Relaxed structures from a DFT study of interstitial C at the coincidence interface of tetragonal WSi2(110) with N-terminated TiN(111)

They can include metastable forms and reference structures, such as a clean host or a free molecule. Learned potentials proposed many of the starting structures, and made any amorphous part.

A periodic cell (CN36Si52Ti27W26), relaxed in r2SCAN with the first 30 atoms held:
142
Lattice="9.0291 0 0 4.4596 7.8509 0 0.211 0.8546 23.8092" pbc="T T T"
Ti 1.488 0.871 19.346
Ti 7.527 0.857 19.289
Ti 6.018 3.502 19.304
Ti 9.008 3.496 19.255
Ti 4.458 6.132 19.273
Ti 7.488 6.1 19.286
Ti 10.525 6.139 19.298
Ti 4.536 0.872 19.383
Ti 3.003 3.52 19.427
N 1.38 2.684 20.333
N 7.472 7.735 20.333
N 4.603 2.68 20.39
N 3.004 5.223 20.354
N 8.992 5.24 20.44
N 4.514 7.879 20.362
N 10.48 7.886 20.368
N 7.53 2.649 20.507
N 6.009 5.255 20.503
W 7.517 4.397 21.996
Si 5.136 3.008 22.128
Si 9.947 2.996 22.067
Si 9.708 5.662 22.109
Si 7.502 7.181 22.072
Si 7.518 1.8 22.158
Si 5.261 5.669 22.156
W 2.986 4.462 22.406
W 5.163 8.274 22.364
W 9.798 8.267 22.392
Si 12.005 7.001 22.517
Si 2.984 1.752 22.559
Si 8.383 4.143 0.599
Si 6.176 0.246 0.747
W 8.421 1.548 0.731
Si 1.634 2.873 0.74
Si 6.186 2.863 0.662
W 6.145 5.456 0.73
Si 8.404 6.753 0.734
Si 1.65 0.223 0.812
W 3.93 1.551 0.804
Si 3.905 4.151 0.751
W 10.645 5.462 0.806
Si 3.894 6.785 0.785
Si 2.809 0.881 3.021
Si 7.32 0.885 2.986
Si 5.039 2.181 3.019
Si 9.537 2.179 2.996
W 2.774 3.484 3.029
W 7.287 3.489 3
Si 5.039 4.803 2.985
Si 9.535 4.797 3.003
Si 7.261 6.091 2.99
Si 11.765 6.094 3.01
W 5.002 7.413 3.028
W 9.515 7.419 3.027
Si 6.171 2.823 5.244
Si 1.663 0.199 5.281
Si 6.173 0.195 5.273
W 3.918 1.513 5.294
W 8.431 1.51 5.278
Si 1.662 2.822 5.272
Si 3.887 4.119 5.279
Si 8.403 4.121 5.261
W 6.148 5.438 5.275
W 10.664 5.434 5.281
Si 3.885 6.748 5.279
Si 8.408 6.754 5.265
Si 7.298 0.836 7.536
Si 9.574 2.137 7.532
W 7.288 3.435 7.505
Si 5.025 4.764 7.527
Si 9.567 4.785 7.523
Si 7.282 6.099 7.506
W 4.993 7.396 7.544
Si 2.8 0.849 7.583
Si 5.035 2.144 7.572
W 2.773 3.457 7.574
Si 11.777 6.062 7.572
W 9.514 7.373 7.556
Si 8.482 3.929 9.553
W 6.157 5.422 9.659
W 3.946 1.486 9.834
W 8.424 1.452 9.78
Si 6.172 2.784 9.849
Si 3.905 4.131 9.812
Si 3.909 6.726 9.8
Si 10.64 8.019 9.813
W 10.612 5.439 9.865
Si 8.325 6.873 9.872
Si 6.089 8.001 9.855
Si 1.71 2.719 9.969
C 8.247 5.263 10.763
Si 5.276 4.919 11.796
W 9.277 3.688 11.938
W 2.97 3.627 12.096
Si 8.235 1.244 12.165
Si 4.348 0.912 12.274
Si 10.497 6.152 12.29
N 10.276 7.827 12.978
N 4.472 2.474 13.234
N 7.649 2.596 13.181
N 11.879 5.431 13.232
N 1.52 2.641 13.347
N 5.975 5.252 13.309
N 9.204 5.315 13.285
N 7.579 7.96 13.297
N 13.417 8.003 13.299
Ti 7.549 4.363 14.269
Ti 6.031 7.094 14.253
Ti 6.028 1.835 14.443
Ti 4.453 4.354 14.39
Ti 2.939 1.809 14.457
Ti 10.571 4.382 14.524
Ti 8.943 6.984 14.499
Ti 12.084 7.001 14.47
Ti 9.128 1.825 14.553
N 7.52 0.913 15.623
N 6.022 3.52 15.579
N 7.473 6.128 15.578
N 4.486 6.151 15.587
N 1.54 0.869 15.658
N 4.541 0.901 15.65
N 3.037 3.524 15.682
N 8.997 3.562 15.656
N 10.519 6.164 15.681
Ti 7.512 2.645 16.843
Ti 6.015 5.269 16.762
Ti 8.983 5.263 16.83
Ti 1.538 2.647 16.879
Ti 4.508 2.64 16.869
Ti 2.981 5.27 16.889
Ti 4.46 7.896 16.866
Ti 7.482 7.892 16.853
Ti 10.523 7.882 16.882
N 5.99 6.982 18.038
N 3.027 1.767 18.111
N 6.028 1.776 18.074
N 9.027 1.772 18.064
N 4.514 4.38 18.064
N 7.486 4.39 18.052
N 10.519 4.389 18.074
N 8.988 6.996 18.06
N 12.007 7 18.103

A periodic cell (CN36Si52Ti27W26), relaxed in r2SCAN with the first 30 atoms held:
142
Lattice="9.0291 0 0 4.4596 7.8509 0 0.211 0.8546 23.8092" pbc="T T T"
Ti 1.488 0.871 19.346
Ti 7.527 0.857 19.289
Ti 6.018 3.502 19.304
Ti 9.008 3.496 19.255
Ti 4.458 6.132 19.273
Ti 7.488 6.1 19.286
Ti 10.525 6.139 19.298
Ti 4.536 0.872 19.383
Ti 3.003 3.52 19.427
N 1.38 2.684 20.333
N 7.472 7.735 20.333
N 4.603 2.68 20.39
N 3.004 5.223 20.354
N 8.992 5.24 20.44
N 4.514 7.879 20.362
N 10.48 7.886 20.368
N 7.53 2.649 20.507
N 6.009 5.255 20.503
W 7.517 4.397 21.996
Si 5.136 3.008 22.128
Si 9.947 2.996 22.067
Si 9.708 5.662 22.109
Si 7.502 7.181 22.072
Si 7.518 1.8 22.158
Si 5.261 5.669 22.156
W 2.986 4.462 22.406
W 5.163 8.274 22.364
W 9.798 8.267 22.392
Si 12.005 7.001 22.517
Si 2.984 1.752 22.559
Si 8.401 4.156 0.606
Si 6.194 0.26 0.746
W 8.441 1.561 0.732
Si 1.652 2.887 0.746
Si 6.206 2.878 0.665
W 6.164 5.471 0.731
Si 8.423 6.767 0.741
Si 1.668 0.237 0.815
W 3.949 1.566 0.802
Si 3.924 4.164 0.75
W 10.664 5.476 0.812
Si 3.91 6.797 0.788
Si 2.845 0.909 3.024
Si 7.356 0.912 2.991
Si 5.077 2.208 3.024
Si 9.573 2.206 2.999
W 2.81 3.511 3.032
W 7.323 3.516 3.005
Si 5.074 4.827 2.989
Si 9.57 4.822 3.015
Si 7.296 6.117 2.994
Si 11.798 6.119 3.018
W 5.037 7.439 3.033
W 9.551 7.446 3.029
Si 1.717 0.24 5.282
Si 6.227 0.235 5.279
W 3.972 1.551 5.296
W 8.481 1.555 5.281
Si 1.709 2.861 5.285
Si 6.227 2.863 5.271
Si 3.935 4.155 5.284
Si 8.455 4.157 5.272
W 6.203 5.468 5.277
W 10.708 5.472 5.294
Si 3.936 6.785 5.282
Si 8.458 6.79 5.262
Si 7.385 0.888 7.537
Si 5.081 4.824 7.521
Si 7.356 6.147 7.497
W 5.072 7.442 7.52
Si 2.871 0.898 7.593
Si 5.1 2.191 7.575
Si 9.635 2.203 7.563
W 2.831 3.503 7.576
W 7.356 3.499 7.558
Si 9.612 4.809 7.589
Si 11.848 6.099 7.565
W 9.595 7.43 7.561
W 6.187 5.518 9.646
W 8.542 1.518 9.73
Si 10.813 7.885 9.715
Si 6.187 3.023 9.786
Si 3.937 4.175 9.82
Si 8.401 4.259 9.801
Si 4.009 6.823 9.821
Si 6.189 8.081 9.802
W 4.025 1.53 9.857
W 10.691 5.45 9.892
Si 8.443 6.8 9.867
Si 1.766 2.729 9.957
C 6.401 1.501 10.822
Si 5.331 4.974 11.79
W 9.348 3.489 11.988
Si 7.869 1.262 12.104
W 3.055 3.614 12.113
Si 4.347 0.862 12.31
Si 10.43 6.085 12.272
N 10.22 7.732 13.038
N 4.472 2.434 13.248
N 7.612 2.627 13.211
N 9.106 5.225 13.166
N 11.835 5.38 13.238
N 13.206 8.026 13.218
N 1.527 2.584 13.291
N 5.959 5.25 13.333
N 7.546 7.931 13.305
Ti 7.508 4.349 14.26
Ti 6.008 7.069 14.293
Ti 4.411 4.342 14.377
Ti 12.036 6.987 14.43
Ti 2.917 1.785 14.457
Ti 5.997 1.814 14.49
Ti 9.086 1.767 14.483
Ti 10.522 4.343 14.531
Ti 8.905 6.951 14.504
N 7.49 0.892 15.631
N 5.989 3.509 15.591
N 8.968 3.523 15.64
N 4.449 6.14 15.575
N 7.434 6.106 15.583
N 1.503 0.852 15.651
N 4.508 0.875 15.654
N 3.016 3.508 15.679
N 10.483 6.136 15.667
Ti 7.508 2.631 16.845
Ti 5.989 5.248 16.768
Ti 8.947 5.256 16.829
Ti 7.457 7.869 16.848
Ti 1.511 2.618 16.868
Ti 4.479 2.623 16.875
Ti 2.948 5.25 16.867
Ti 4.426 7.889 16.853
Ti 10.495 7.854 16.886
N 5.97 6.975 18.035
N 3.009 1.76 18.108
N 6.013 1.765 18.069
N 9.017 1.76 18.064
N 4.494 4.37 18.064
N 7.47 4.379 18.055
N 10.499 4.377 18.062
N 8.972 6.983 18.061
N 11.998 6.987 18.099

A periodic cell (CN36Si52Ti27W26), relaxed in r2SCAN with the first 30 atoms held:
142
Lattice="9.0291 0 0 4.4596 7.8509 0 0.211 0.8546 23.8092" pbc="T T T"
Ti 1.488 0.871 19.346
Ti 7.527 0.857 19.289
Ti 6.018 3.502 19.304
Ti 9.008 3.496 19.255
Ti 4.458 6.132 19.273
Ti 7.488 6.1 19.286
Ti 10.525 6.139 19.298
Ti 4.536 0.872 19.383
Ti 3.003 3.52 19.427
N 1.38 2.684 20.333
N 7.472 7.735 20.333
N 4.603 2.68 20.39
N 3.004 5.223 20.354
N 8.992 5.24 20.44
N 4.514 7.879 20.362
N 10.48 7.886 20.368
N 7.53 2.649 20.507
N 6.009 5.255 20.503
W 7.517 4.397 21.996
Si 5.136 3.008 22.128
Si 9.947 2.996 22.067
Si 9.708 5.662 22.109
Si 7.502 7.181 22.072
Si 7.518 1.8 22.158
Si 5.261 5.669 22.156
W 2.986 4.462 22.406
W 5.163 8.274 22.364
W 9.798 8.267 22.392
Si 12.005 7.001 22.517
Si 2.984 1.752 22.559
Si 8.39 4.175 0.607
Si 6.184 0.279 0.747
W 8.428 1.581 0.731
Si 6.195 2.898 0.667
Si 10.67 2.905 0.746
W 6.153 5.491 0.734
Si 8.413 6.785 0.743
Si 1.656 0.257 0.817
W 3.938 1.584 0.803
Si 3.912 4.182 0.752
W 10.654 5.495 0.814
Si 3.898 6.817 0.788
Si 2.825 0.942 3.025
Si 7.336 0.946 2.992
Si 5.057 2.242 3.025
Si 9.552 2.24 3
W 2.791 3.543 3.034
W 7.304 3.55 3.008
Si 5.054 4.863 2.991
Si 9.552 4.857 3.019
Si 7.276 6.152 2.997
Si 11.778 6.154 3.021
W 5.016 7.473 3.034
W 9.531 7.481 3.032
Si 1.686 0.29 5.28
Si 6.199 0.283 5.282
W 3.944 1.597 5.299
W 8.455 1.6 5.282
Si 1.681 2.91 5.285
Si 6.201 2.915 5.269
Si 3.906 4.208 5.284
Si 8.428 4.21 5.279
W 6.171 5.527 5.281
W 10.682 5.522 5.295
Si 3.905 6.836 5.294
Si 8.433 6.838 5.268
Si 7.342 0.966 7.541
W 7.331 3.574 7.542
Si 5.054 4.874 7.524
Si 7.322 6.207 7.503
W 5.022 7.505 7.543
Si 2.825 0.957 7.587
Si 5.062 2.266 7.561
Si 9.596 2.272 7.56
W 2.797 3.563 7.572
Si 9.579 4.877 7.606
Si 11.8 6.171 7.589
W 9.565 7.493 7.575
Si 6.108 0.485 9.744
W 8.492 1.645 9.735
W 6.174 5.544 9.651
W 3.948 1.593 9.838
Si 6.232 2.951 9.823
Si 3.933 4.195 9.823
Si 8.38 4.314 9.807
Si 4.053 6.743 9.775
Si 6.161 8.128 9.848
Si 1.715 2.857 9.925
W 10.668 5.534 9.9
Si 8.408 6.854 9.87
C 11.871 7.647 10.829
Si 5.329 4.967 11.79
W 9.309 3.44 11.981
Si 8.146 0.979 12.119
W 3.021 3.63 12.11
Si 4.303 0.876 12.278
Si 10.402 6.114 12.298
N 10.178 7.759 13.044
N 7.633 2.423 13.13
N 4.457 2.433 13.237
N 9.099 5.205 13.169
N 11.823 5.394 13.229
N 1.526 2.571 13.299
N 5.976 5.21 13.332
N 4.403 7.907 13.318
N 7.531 7.917 13.294
Ti 7.531 4.278 14.243
Ti 6.007 7.048 14.256
Ti 6.023 1.775 14.419
Ti 4.428 4.31 14.379
Ti 2.924 1.769 14.467
Ti 9.104 1.758 14.533
Ti 10.527 4.327 14.505
Ti 8.907 6.944 14.512
Ti 12.044 6.937 14.486
N 4.514 0.855 15.647
N 7.501 0.865 15.624
N 6.002 3.473 15.572
N 8.973 3.511 15.637
N 4.461 6.105 15.591
N 7.445 6.078 15.582
N 1.522 0.825 15.659
N 3.018 3.495 15.677
N 10.487 6.114 15.669
Ti 7.499 2.605 16.835
Ti 6.001 5.226 16.764
Ti 8.969 5.226 16.817
Ti 1.515 2.614 16.873
Ti 4.497 2.601 16.862
Ti 2.951 5.228 16.874
Ti 4.45 7.869 16.864
Ti 7.462 7.856 16.866
Ti 10.499 7.85 16.881
N 7.476 4.367 18.049
N 5.979 6.959 18.039
N 3.014 1.748 18.105
N 6.017 1.757 18.071
N 9.018 1.754 18.064
N 4.499 4.359 18.06
N 10.507 4.368 18.07
N 8.977 6.972 18.058
N 11.999 6.979 18.099

A periodic cell (N36Si52Ti27W26), relaxed in r2SCAN with the first 30 atoms held:
141
Lattice="9.0291 0 0 4.4596 7.8509 0 0.211 0.8546 23.8092" pbc="T T T"
Ti 1.488 0.871 19.346
Ti 7.527 0.857 19.289
Ti 6.018 3.502 19.304
Ti 9.008 3.496 19.255
Ti 4.458 6.132 19.273
Ti 7.488 6.1 19.286
Ti 10.525 6.139 19.298
Ti 4.536 0.872 19.383
Ti 3.003 3.52 19.427
N 1.38 2.684 20.333
N 7.472 7.735 20.333
N 4.603 2.68 20.39
N 3.004 5.223 20.354
N 8.992 5.24 20.44
N 4.514 7.879 20.362
N 10.48 7.886 20.368
N 7.53 2.649 20.507
N 6.009 5.255 20.503
W 7.517 4.397 21.996
Si 5.136 3.008 22.128
Si 9.947 2.996 22.067
Si 9.708 5.662 22.109
Si 7.502 7.181 22.072
Si 7.518 1.8 22.158
Si 5.261 5.669 22.156
W 2.986 4.462 22.406
W 5.163 8.274 22.364
W 9.798 8.267 22.392
Si 12.005 7.001 22.517
Si 2.984 1.752 22.559
Si 8.382 4.162 0.61
W 8.42 1.567 0.734
Si 6.185 2.883 0.673
Si 10.661 2.891 0.747
W 6.144 5.476 0.733
Si 8.404 6.771 0.743
Si 1.649 0.243 0.819
Si 6.175 0.265 0.752
W 3.929 1.57 0.806
Si 3.903 4.169 0.757
W 10.643 5.481 0.812
Si 3.89 6.803 0.791
Si 2.806 0.916 3.031
Si 7.319 0.921 2.999
Si 5.04 2.217 3.035
Si 9.536 2.215 3.009
W 2.772 3.518 3.033
W 7.286 3.524 3.008
Si 5.036 4.836 2.996
Si 9.533 4.83 3.021
Si 7.259 6.126 3.002
Si 11.761 6.128 3.026
W 5 7.447 3.035
W 9.513 7.454 3.033
Si 6.173 0.248 5.284
Si 1.66 0.252 5.293
W 3.915 1.568 5.298
W 8.426 1.565 5.284
Si 1.653 2.873 5.299
Si 6.174 2.877 5.284
Si 3.881 4.169 5.289
Si 8.402 4.17 5.292
W 6.146 5.483 5.277
W 10.658 5.479 5.294
Si 3.879 6.797 5.295
Si 8.406 6.801 5.277
Si 5.014 4.831 7.531
Si 7.283 6.158 7.505
W 9.515 7.441 7.541
W 4.987 7.469 7.53
Si 2.795 0.907 7.596
Si 7.3 0.905 7.559
Si 5.034 2.206 7.586
Si 9.554 2.217 7.577
W 2.76 3.516 7.586
W 7.298 3.509 7.561
Si 9.54 4.828 7.617
Si 11.767 6.127 7.585
W 6.111 5.512 9.631
W 3.952 1.524 9.84
W 8.43 1.525 9.798
Si 6.179 2.853 9.839
Si 3.911 4.181 9.826
Si 3.893 6.82 9.812
Si 8.369 6.803 9.837
Si 6.113 8.051 9.85
Si 10.642 8.077 9.812
Si 1.703 2.761 9.95
Si 8.291 4.268 9.865
W 10.632 5.501 9.883
Si 5.329 4.944 11.778
W 9.359 3.522 11.985
W 3.039 3.615 12.112
Si 8.19 1.176 12.158
Si 4.348 0.887 12.258
Si 10.452 6.121 12.251
N 10.274 7.791 12.975
N 4.487 2.443 13.238
N 7.651 2.548 13.193
N 9.132 5.256 13.176
N 11.863 5.401 13.222
N 1.553 2.586 13.313
N 5.99 5.235 13.317
N 7.578 7.933 13.29
N 4.38 7.961 13.296
Ti 7.549 4.326 14.232
Ti 6.027 7.073 14.253
Ti 6.028 1.803 14.444
Ti 4.446 4.335 14.367
Ti 2.949 1.781 14.455
Ti 9.132 1.793 14.535
Ti 10.557 4.349 14.512
Ti 8.94 6.954 14.483
Ti 12.064 6.964 14.452
N 4.539 0.874 15.644
N 7.519 0.886 15.621
N 6.021 3.499 15.572
N 8.995 3.537 15.642
N 4.478 6.131 15.579
N 7.472 6.106 15.571
N 1.542 0.842 15.658
N 3.04 3.51 15.676
N 10.508 6.137 15.665
Ti 7.518 2.625 16.839
Ti 6.016 5.247 16.761
Ti 8.981 5.245 16.819
Ti 1.536 2.624 16.877
Ti 4.507 2.619 16.866
Ti 2.969 5.25 16.869
Ti 4.456 7.881 16.862
Ti 7.486 7.872 16.854
Ti 10.517 7.861 16.878
N 7.483 4.379 18.049
N 5.988 6.969 18.034
N 3.023 1.758 18.107
N 6.026 1.766 18.069
N 9.029 1.762 18.064
N 4.51 4.371 18.058
N 10.516 4.377 18.067
N 8.987 6.981 18.057
N 12.007 6.987 18.098

A slab (CN36Si52Ti27W26), relaxed in r2SCAN with the first 30 atoms held:
142
Lattice="9.0291 0 0 4.4596 7.8509 0 0 0 35.81" pbc="T T F"
Ti 9.008 3.496 12.332
Ti 1.488 0.871 12.423
Ti 7.527 0.857 12.367
Ti 6.018 3.502 12.382
Ti 4.458 6.132 12.35
Ti 7.488 6.1 12.364
Ti 10.525 6.139 12.375
Ti 4.536 0.872 12.461
Ti 3.003 3.52 12.505
N 0.054 0.028 13.44
N 6.02 0.035 13.446
N 10.409 2.684 13.41
N 3.004 5.223 13.431
N 7.472 7.735 13.411
N 4.603 2.68 13.467
N 8.992 5.24 13.517
N 7.53 2.649 13.585
N 6.009 5.255 13.58
Si 9.947 2.996 15.145
W 7.517 4.397 15.073
Si 7.518 1.8 15.235
Si 5.136 3.008 15.206
Si 5.261 5.669 15.233
Si 9.708 5.662 15.187
Si 7.502 7.181 15.15
W 0.703 0.423 15.442
W 5.338 0.416 15.47
W 2.986 4.462 15.484
Si 2.984 1.752 15.637
Si 12.005 7.001 15.594
N 0.004 0.006 6.504
N 3.015 0.007 6.502
N 6.024 0.007 6.506
N 1.492 2.623 6.503
N 4.501 2.624 6.509
N 7.509 2.622 6.502
N 2.978 5.239 6.507
N 5.985 5.24 6.501
N 8.997 5.24 6.499
Ti 6.004 1.746 7.249
Ti 9.017 1.747 7.241
Ti 4.481 4.364 7.249
Ti 7.491 4.364 7.227
Ti 10.502 4.364 7.242
Ti 5.968 6.983 7.24
Ti 8.979 6.983 7.241
Ti 11.988 6.981 7.249
Ti 2.996 1.747 7.25
N 1.523 0.889 8.784
N 4.514 0.888 8.792
N 7.529 0.887 8.778
N 2.999 3.492 8.793
N 6.003 3.5 8.792
N 9.022 3.5 8.786
N 4.487 6.113 8.779
N 7.495 6.121 8.787
N 10.5 6.115 8.782
Ti 0.012 0.014 9.908
Ti 3.028 0.015 9.899
Ti 6.038 0.016 9.918
Ti 1.509 2.629 9.9
Ti 4.509 2.627 9.925
Ti 7.52 2.622 9.881
Ti 2.988 5.245 9.919
Ti 5.99 5.25 9.879
Ti 9.018 5.254 9.874
N 6.024 1.76 11.137
N 9.027 1.759 11.118
N 4.503 4.373 11.137
N 7.501 4.371 11.123
N 10.514 4.375 11.126
N 5.984 6.986 11.118
N 8.995 6.986 11.127
N 3.016 1.759 11.155
N 12.002 6.991 11.154
Si 8.592 5.018 17.494
Si 6.384 1.12 17.64
W 8.628 2.421 17.62
Si 6.395 3.739 17.559
Si 10.869 3.747 17.633
Si 4.115 5.026 17.642
W 6.354 6.333 17.622
Si 8.615 7.627 17.631
Si 1.859 1.099 17.708
W 4.139 2.425 17.694
W 10.855 6.337 17.702
Si 13.128 7.658 17.679
W 0.749 0.454 19.928
W 5.261 0.459 19.929
Si 3.016 1.771 19.919
Si 7.524 1.775 19.882
Si 5.251 3.072 19.92
Si 9.742 3.069 19.889
W 2.981 4.373 19.919
W 7.496 4.379 19.902
Si 5.249 5.694 19.881
Si 9.739 5.688 19.909
Si 7.472 6.984 19.889
Si 11.968 6.985 19.913
Si 10.882 3.726 22.148
Si 4.096 5.033 22.147
Si 1.87 1.104 22.187
Si 6.38 1.105 22.18
W 4.126 2.428 22.196
W 8.627 2.417 22.18
Si 6.39 3.731 22.171
Si 8.606 5.029 22.189
W 6.363 6.34 22.168
W 10.864 6.336 22.196
Si 8.612 7.658 22.185
Si 13.114 7.655 22.18
W 0.75 0.448 24.422
Si 9.725 3.056 24.411
W 2.964 4.364 24.417
Si 5.269 5.708 24.372
W 5.26 0.464 24.461
Si 3.009 1.749 24.467
Si 7.514 1.759 24.487
Si 5.245 3.064 24.47
W 7.506 4.388 24.484
Si 9.74 5.698 24.504
Si 7.479 7.005 24.461
Si 11.977 7.012 24.478
Si 4.099 5.166 26.393
Si 10.922 3.507 26.535
W 8.678 2.385 26.648
W 6.294 6.341 26.639
W 10.823 6.361 26.74
Si 1.824 1.013 26.761
Si 6.385 1.047 26.805
W 4.16 2.463 26.791
Si 6.405 3.687 26.781
Si 8.543 5.178 26.823
Si 8.602 7.731 26.767
Si 13.12 7.703 26.854
C 2.821 3.356 28.309
W 10.108 4.291 28.625
W 3.996 5.014 28.698
Si 7.813 3.154 28.93
Si 6.578 5.239 28.86
Si 5.399 2.925 29.088
Si 11.139 6.366 29.388

A slab (CN36Si52Ti27W26), relaxed in r2SCAN with the first 30 atoms held:
142
Lattice="9.0291 0 0 4.4596 7.8509 0 0 0 35.81" pbc="T T F"
Ti 9.008 3.496 12.332
Ti 1.488 0.871 12.423
Ti 7.527 0.857 12.367
Ti 6.018 3.502 12.382
Ti 4.458 6.132 12.35
Ti 7.488 6.1 12.364
Ti 10.525 6.139 12.375
Ti 4.536 0.872 12.461
Ti 3.003 3.52 12.505
N 0.054 0.028 13.44
N 6.02 0.035 13.446
N 10.409 2.684 13.41
N 3.004 5.223 13.431
N 7.472 7.735 13.411
N 4.603 2.68 13.467
N 8.992 5.24 13.517
N 7.53 2.649 13.585
N 6.009 5.255 13.58
Si 9.947 2.996 15.145
W 7.517 4.397 15.073
Si 7.518 1.8 15.235
Si 5.136 3.008 15.206
Si 5.261 5.669 15.233
Si 9.708 5.662 15.187
Si 7.502 7.181 15.15
W 0.703 0.423 15.442
W 5.338 0.416 15.47
W 2.986 4.462 15.484
Si 2.984 1.752 15.637
Si 12.005 7.001 15.594
C 5.942 3.514 6.178
N 7.127 2.836 6.326
N 4.756 2.809 6.398
N 5.952 4.891 6.381
N 0.041 0.005 6.479
N 3.016 0.018 6.458
N 6.032 0.018 6.524
N 1.521 2.604 6.473
N 8.995 5.234 6.516
N 12.007 5.245 6.537
Ti 3.047 1.763 7.194
Ti 5.993 6.991 7.241
Ti 9.138 1.688 7.35
Ti 10.502 4.361 7.275
Ti 8.992 6.981 7.275
Ti 12.002 6.993 7.275
Ti 6.04 1.595 7.507
Ti 7.631 4.426 7.482
Ti 4.329 4.47 7.549
N 1.519 0.879 8.64
N 4.501 0.897 8.72
N 7.548 0.891 8.71
N 2.993 3.477 8.737
N 9.022 3.474 8.711
N 4.494 6.127 8.726
N 7.473 6.125 8.707
N 10.498 6.119 8.772
N 6.002 3.494 8.872
Ti 3.034 0.007 9.871
Ti 1.514 2.664 9.897
Ti 9.011 5.251 9.923
Ti 10.506 7.846 9.948
Ti 13.464 7.835 9.9
Ti 4.525 2.632 9.992
Ti 7.51 2.638 9.958
Ti 6.008 5.227 9.957
Ti 11.993 5.264 9.962
N 3.013 1.755 11.144
N 9.037 1.752 11.113
N 7.508 4.376 11.142
N 10.517 4.362 11.143
N 5.988 6.995 11.11
N 8.98 6.999 11.133
N 6.021 1.75 11.152
N 4.492 4.373 11.154
N 12.004 6.995 11.176
Si 8.593 5.018 17.495
Si 6.386 1.121 17.639
W 8.631 2.421 17.617
Si 6.397 3.739 17.559
Si 10.871 3.748 17.634
Si 4.115 5.024 17.644
W 6.354 6.333 17.619
Si 8.615 7.626 17.63
Si 1.86 1.099 17.707
W 4.141 2.425 17.691
W 10.856 6.337 17.7
Si 13.128 7.658 17.679
W 0.749 0.453 19.922
W 5.263 0.459 19.923
Si 3.016 1.772 19.916
Si 7.528 1.776 19.884
Si 5.253 3.073 19.918
Si 9.747 3.071 19.895
W 2.983 4.373 19.919
W 7.499 4.38 19.896
Si 5.247 5.693 19.885
Si 9.742 5.686 19.908
Si 7.471 6.983 19.89
Si 11.972 6.983 19.914
Si 1.869 1.105 22.175
Si 6.388 1.104 22.171
W 4.128 2.426 22.184
W 8.636 2.419 22.179
Si 6.389 3.736 22.167
Si 10.892 3.729 22.177
Si 4.098 5.029 22.17
Si 8.612 5.029 22.186
W 6.355 6.34 22.169
W 10.871 6.333 22.187
Si 8.614 7.654 22.171
Si 13.118 7.652 22.183
W 5.273 0.445 24.42
W 0.743 0.455 24.423
Si 3.001 1.748 24.436
Si 9.747 3.065 24.449
Si 5.241 5.693 24.435
Si 7.483 7.007 24.424
Si 7.513 1.763 24.472
Si 5.249 3.062 24.451
W 2.97 4.38 24.464
W 7.51 4.383 24.461
Si 9.763 5.695 24.5
Si 11.984 7.003 24.471
W 4.165 2.392 26.641
W 6.31 6.379 26.608
Si 1.847 1.051 26.735
W 8.652 2.425 26.69
Si 10.954 3.529 26.699
Si 6.37 3.701 26.744
Si 4.11 5.077 26.668
Si 8.53 5.222 26.712
Si 8.614 7.72 26.724
Si 6.387 1.045 26.772
W 10.861 6.346 26.79
Si 13.136 7.721 26.773
W 9.681 4.366 28.621
W 3.24 4.155 28.749
Si 5.547 5.265 28.681
Si 7.556 3.059 28.887
Si 5.275 2.741 29.017
Si 11.17 6.275 29.3
